Relaxed surfaces of Ga2ZnGeN4 (Pmn21)

Miller indices refer to the conventional cell with roughly a = 6.3 Å, b = 5.5 Å, c = 5.1 Å. A slab's termination, or an adsorbate's site, needn't be the most stable one. Unless it was free, the lattice is the bulk crystal's, which may come from another functional.

A (110) slab (12 Ga, 6 Ge, 24 N and 6 Zn atoms), relaxed in r2SCAN+rVV10:
48
Lattice="5.1422 0 0 0 8.3655 0 0 0 25.6299" pbc="T T F"
N 0.575 1.869 6.938
Zn 2.464 1.682 7.089
N 3.232 8.292 7.305
Ga 5.031 0.233 7.464
N 0.658 4.736 8.024
Ge 0.04 3.027 8.236
Ga 2.477 4.713 8.241
N 3.312 3.044 8.336
N 0.735 7.695 8.912
Ge 2.59 7.75 8.916
Ga 0.019 5.969 9.325
N 3.233 6.049 9.305
Ga 2.577 2.339 10.044
N 0.641 2.456 9.957
N 3.129 0.509 10.328
Zn 0.02 0.582 10.391
N 0.557 5.421 11.138
Zn 2.582 5.378 11.137
Ga 0.018 3.57 11.399
N 3.218 3.486 11.473
Ga 2.583 8.332 12.108
N 0.646 8.27 12.187
Ge 0.011 6.558 12.495
N 3.297 6.6 12.561
N 0.726 2.893 13.069
Ge 2.582 2.935 13.135
N 3.217 1.223 13.443
Ga 0.012 1.161 13.522
Ga 2.589 5.923 14.231
N 0.647 6.007 14.157
Zn 0.011 4.115 14.493
N 3.128 4.072 14.492
Zn 2.591 0.546 15.239
N 0.558 0.618 15.302
Ga 0.006 7.154 15.586
N 3.212 7.037 15.673
N 0.662 3.444 16.325
Ga 2.59 3.524 16.305
Ge 0.018 1.743 16.714
N 3.306 1.798 16.718
N 0.741 6.449 17.294
Ga 5.048 4.78 17.389
Ge 2.611 6.466 17.393
N 3.229 4.757 17.606
Ga 2.46 0.895 18.166
N 0.661 1.201 18.325
Zn 5.035 7.811 18.541
N 3.146 7.624 18.692

A (230) slab (28 Ga, 14 Ge, 56 N and 14 Zn atoms), relaxed in r2SCAN+rVV10:
112
Lattice="5.1422 0 0 0 21.9491 0 0 0 26.5332" pbc="T T F"
N 3.241 0.396 6.906
N 0.587 2.369 6.951
Ga 5.031 0.665 7.116
Zn 2.473 2.145 7.068
N 0.759 21.404 8.323
Ge 2.624 21.4 8.336
Ge 0.044 3.263 8.437
N 3.318 3.265 8.539
N 0.575 10.583 8.547
N 3.224 19.694 8.452
N 0.663 4.982 8.573
N 3.236 8.607 8.554
Zn 2.463 10.368 8.659
Ga 5.012 19.809 8.713
Ga 2.483 4.917 8.779
Ga 5.036 8.875 8.766
N 3.126 0.379 9.965
N 0.646 2.369 10.015
N 0.739 7.718 10.019
Ge 2.594 7.768 10.033
Ge 0.04 11.477 10.039
Zn 2.583 18.68 9.983
Zn 0.016 0.465 10.06
Ga 2.586 2.223 10.067
Ga 0.024 5.942 10.085
N 3.238 6.026 10.082
N 3.311 11.479 10.14
N 0.651 13.204 10.137
N 3.206 16.819 10.123
N 0.581 18.767 10.15
Ga 2.471 13.135 10.346
Ga 5 17.024 10.334
Ga 0.022 3.192 11.645
N 3.133 8.612 11.633
N 0.642 10.599 11.623
N 3.225 14.246 11.649
N 0.733 15.934 11.584
Ge 2.588 15.998 11.607
Ga 2.602 21.453 11.61
N 3.222 3.092 11.694
Zn 2.588 5.014 11.749
Zn 0.026 8.669 11.713
Ga 2.578 10.46 11.681
Ga 0.011 14.148 11.66
Ge 0.003 19.665 11.731
N 0.656 21.389 11.693
N 0.562 5.06 11.761
N 3.301 19.665 11.76
N 3.221 0.489 13.182
N 0.731 2.205 13.153
Ge 2.589 2.232 13.22
N 3.12 16.814 13.208
Zn 0.001 16.862 13.246
N 0.653 18.781 13.228
Ga 0.016 0.421 13.254
Ge 0.017 5.923 13.314
Ga 2.587 7.734 13.279
N 3.224 11.323 13.306
Ga 0.03 11.412 13.265
Zn 2.572 13.243 13.287
N 0.549 13.291 13.325
Ga 2.601 18.693 13.268
N 3.302 5.951 13.38
N 0.649 7.667 13.351
Zn 0.017 3.142 14.784
N 3.133 3.095 14.772
N 0.65 5.064 14.839
N 3.227 8.716 14.841
N 0.73 10.44 14.773
Ge 2.574 10.44 14.802
Zn 2.597 21.436 14.82
Ga 2.593 4.964 14.888
Ga 0.031 8.652 14.923
Ge 0.017 14.106 14.926
N 3.304 14.171 14.949
N 0.654 15.858 14.885
Ga 2.582 15.957 14.873
N 3.213 19.506 14.91
Ga 0.007 19.645 14.852
N 0.562 21.493 14.9
Ga 2.429 13.081 16.199
Ga 5.042 16.969 16.188
Ga 2.595 2.214 16.448
N 3.152 11.338 16.383
N 0.635 13.285 16.41
N 3.223 16.901 16.396
N 0.74 18.626 16.393
Ge 0.023 0.387 16.5
N 3.31 0.437 16.514
N 0.667 2.13 16.451
N 3.217 5.787 16.518
Ga 0.015 5.933 16.467
Zn 2.587 7.691 16.474
Ge 2.611 18.627 16.494
N 0.555 7.777 16.568
Zn 0.012 11.425 16.55
Ga 5.054 3.239 17.754
Ga 2.441 10.296 17.82
Ga 2.465 21.23 17.767
Zn 5.034 19.737 17.874
N 3.234 3.174 17.961
N 0.747 4.89 17.994
N 3.146 19.521 17.986
N 0.665 21.497 17.979
Ge 2.615 4.892 18.096
N 0.653 10.41 18.081
Ge 0.053 8.705 18.197
N 3.33 8.7 18.21
Ga 2.46 7.491 19.418
Zn 5.044 6.01 19.465
N 3.159 5.787 19.582
N 0.67 7.76 19.627

A (010) slab (8 Ga, 4 Ge, 16 N and 4 Zn atoms), relaxed in r2SCAN+rVV10:
32
Lattice="5.1422 0 0 0 6.3535 0 0 0 23.0131" pbc="T T F"
N 3.219 1.523 6.941
N 3.219 4.83 6.941
Ga 5.005 1.576 7.22
Ga 5.005 4.777 7.22
N 0.759 0 7.709
Ge 2.623 0 7.716
Zn 2.585 3.177 7.751
N 0.589 3.177 7.94
N 3.123 0 9.58
Zn 0.002 0 9.715
Ge 0.005 3.177 9.757
N 3.307 3.177 9.78
Ga 2.599 1.576 10.555
N 0.658 1.675 10.601
N 0.658 4.679 10.601
Ga 2.599 4.777 10.555
N 3.229 1.502 12.412
N 3.229 4.852 12.412
Ga 0.027 1.601 12.458
Ga 0.027 4.753 12.458
N 0.736 0 13.233
Ge 2.576 0 13.256
Zn 2.573 3.177 13.298
N 0.552 3.177 13.433
N 3.16 0 15.073
Zn 0.014 0 15.262
Ge 0.052 3.177 15.297
N 3.33 3.177 15.304
Ga 2.434 1.6 15.793
Ga 2.434 4.753 15.793
N 0.648 1.653 16.072
N 0.648 4.7 16.072

A (120) slab (20 Ga, 10 Ge, 40 N and 10 Zn atoms), relaxed in r2SCAN+rVV10:
80
Lattice="5.1422 0 0 0 13.8233 0 0 0 27.2692" pbc="T T F"
N 3.237 0.681 6.89
Ga 5.028 0.924 7.131
N 0.583 2.639 7.164
Zn 2.47 2.401 7.253
N 3.222 11.691 8.128
N 0.755 13.403 8.188
Ge 2.621 13.398 8.2
Ga 5.012 11.769 8.397
Ge 0.039 3.359 8.741
N 3.313 3.352 8.842
N 0.657 5.052 9.083
Ga 2.478 4.963 9.28
N 3.213 8.64 9.495
Zn 2.583 10.499 9.527
Ga 5.008 8.812 9.729
N 0.581 10.571 9.705
N 3.123 0.317 9.922
Zn 0.013 0.387 10.024
Ga 2.582 2.135 10.235
N 0.641 2.286 10.203
Ga 0.015 5.813 10.703
N 3.23 5.908 10.709
N 0.737 7.594 10.853
Ge 2.592 7.65 10.871
Ge 0.005 11.287 11.376
N 3.303 11.29 11.409
N 0.654 13.007 11.526
Ga 2.599 13.079 11.45
Ga 0.017 2.91 11.918
N 3.217 2.81 11.953
Zn 2.583 4.709 12.242
N 0.557 4.752 12.26
Zn 0.011 8.323 12.649
N 3.126 8.293 12.554
Ga 2.597 10.148 12.779
N 0.656 10.244 12.757
N 3.218 0.056 13.125
Ga 0.012 13.797 13.189
N 0.726 1.758 13.3
Ge 2.583 1.78 13.366
Ge 0.011 5.425 13.903
N 3.297 5.447 13.97
N 0.646 7.149 14.144
Ga 2.583 7.231 14.081
N 3.227 10.784 14.512
Ga 0.026 10.881 14.49
Zn 2.582 12.705 14.62
N 0.555 12.735 14.716
Zn 0.012 2.496 15.028
N 3.128 2.453 15.009
N 0.646 4.395 15.316
Ga 2.588 4.295 15.351
N 3.225 8.021 15.743
Ga 0.028 7.95 15.819
N 0.732 9.739 15.86
Ge 2.577 9.742 15.893
Ge 0.021 13.378 16.398
N 3.308 13.435 16.416
N 0.659 1.297 16.56
Ga 2.586 1.392 16.567
Ga 0.011 5.07 17.034
N 3.213 4.919 17.066
Zn 2.584 6.818 17.245
N 0.552 6.888 17.348
Ga 2.437 12.216 17.54
N 3.152 10.458 17.564
Zn 0.012 10.53 17.742
N 0.642 12.388 17.774
Ga 5.05 2.242 17.989
N 3.228 2.153 18.187
N 0.742 3.853 18.428
Ge 2.61 3.846 18.528
Ga 2.441 9.26 18.872
Ge 0.05 7.63 19.069
N 3.326 7.625 19.081
N 0.651 9.338 19.141
Zn 5.041 4.804 20.016
N 3.155 4.566 20.105
Ga 2.457 6.281 20.138
N 0.666 6.524 20.379

A (100) slab (8 Ga, 4 Ge, 16 N and 4 Zn atoms), relaxed in r2SCAN+rVV10 with the first 16 atoms held:
32
Lattice="5.1422 0 0 0 5.442 0 0 0 25.1565" pbc="T T F"
N 3.116 0.829 10.147
Zn 0.006 0.893 10.147
N 0.721 4.434 10.147
Ge 2.57 4.507 10.147
N 3.21 3.626 11.637
Ga 2.573 1.806 11.73
Ga 0.002 3.636 11.74
N 0.639 1.816 11.833
Ge 5.141 0.935 13.324
N 3.292 1.008 13.324
Zn 2.577 4.548 13.324
N 0.544 4.613 13.324
N 0.639 1.816 14.814
Ga 2.573 1.806 14.917
Ga 0.002 3.636 14.907
N 3.21 3.626 15.01
N 3.295 0.989 6.943
N 0.574 4.563 6.924
Zn 2.473 4.681 7.079
Ge 5.015 0.729 7.182
N 0.663 1.825 8.421
Ga 2.594 1.816 8.506
Ga 0.005 3.626 8.502
N 3.217 3.63 8.635
N 3.135 0.826 16.531
N 0.723 4.435 16.528
Ge 2.582 4.503 16.546
Zn 0.014 0.874 16.596
Ga 2.409 1.918 17.94
Ga 5.065 3.388 17.925
N 3.231 3.61 18.023
N 0.633 1.741 18.294

A (110) slab (20 Ga, 10 Ge, 40 N and 10 Zn atoms), relaxed in r2SCAN+rVV10 with the first 32 atoms held:
80
Lattice="5.1422 0 0 0 8.3655 0 0 0 33.8961" pbc="T T F"
N 0.721 2.884 13.083
Ge 2.57 2.932 13.138
N 3.21 1.227 13.439
Ga 0.002 1.155 13.513
N 0.639 6.002 14.13
Ga 2.573 5.917 14.19
Zn 0.006 4.121 14.527
N 3.116 4.079 14.478
Zn 2.577 0.546 15.236
N 0.544 0.588 15.285
N 3.21 7.031 15.633
Ga 0.002 7.116 15.573
Ga 2.573 3.512 16.25
N 0.639 3.441 16.324
Ge 5.141 1.736 16.625
N 3.292 1.783 16.68
N 0.721 6.425 17.216
Ge 2.57 6.472 17.271
Ga 0.002 4.695 17.646
N 3.21 4.767 17.572
Ga 2.573 1.092 18.323
N 0.639 1.176 18.263
N 3.116 7.619 18.611
Zn 0.006 7.661 18.66
N 0.544 4.128 19.418
Zn 2.577 4.086 19.369
Ga 0.002 2.29 19.706
N 3.21 2.206 19.766
Ga 2.573 7.053 20.383
N 0.639 6.981 20.457
N 3.292 5.323 20.813
Ge 5.141 5.276 20.758
N 0.567 1.869 6.937
Zn 2.456 1.684 7.085
N 3.223 8.292 7.298
Ga 5.023 0.232 7.459
N 0.65 4.735 8.012
Ge 0.032 3.027 8.235
Ga 2.469 4.713 8.23
N 3.305 3.045 8.333
N 0.727 7.693 8.905
Ge 2.581 7.75 8.909
Ga 0.011 5.965 9.314
N 3.226 6.048 9.294
Ga 2.57 2.342 10.042
N 0.633 2.458 9.957
N 3.121 0.511 10.319
Zn 0.012 0.583 10.382
N 0.549 5.414 11.125
Zn 2.574 5.374 11.122
Ga 0.011 3.564 11.409
N 3.21 3.485 11.476
Ga 2.575 8.338 12.098
N 0.638 8.27 12.176
Ge 0.004 6.556 12.476
N 3.291 6.605 12.54
N 0.72 1.603 21.356
Ge 2.575 1.651 21.42
N 3.209 8.303 21.72
Ga 0.004 8.235 21.798
N 0.639 4.723 22.42
Ga 2.582 4.643 22.487
Zn 0.003 2.834 22.774
N 3.12 2.793 22.771
Zn 2.583 7.625 23.514
N 0.55 7.696 23.577
N 3.204 5.749 23.939
Ga 5.141 5.865 23.854
N 0.654 2.16 24.602
Ga 2.582 2.242 24.582
Ge 0.01 0.457 24.987
N 3.298 0.515 24.991
N 0.734 5.162 25.563
Ga 5.04 3.494 25.666
Ge 2.603 5.181 25.661
N 3.221 3.473 25.884
Ga 2.452 7.976 26.438
N 0.652 8.281 26.598
Zn 5.028 6.524 26.811
N 3.138 6.339 26.959
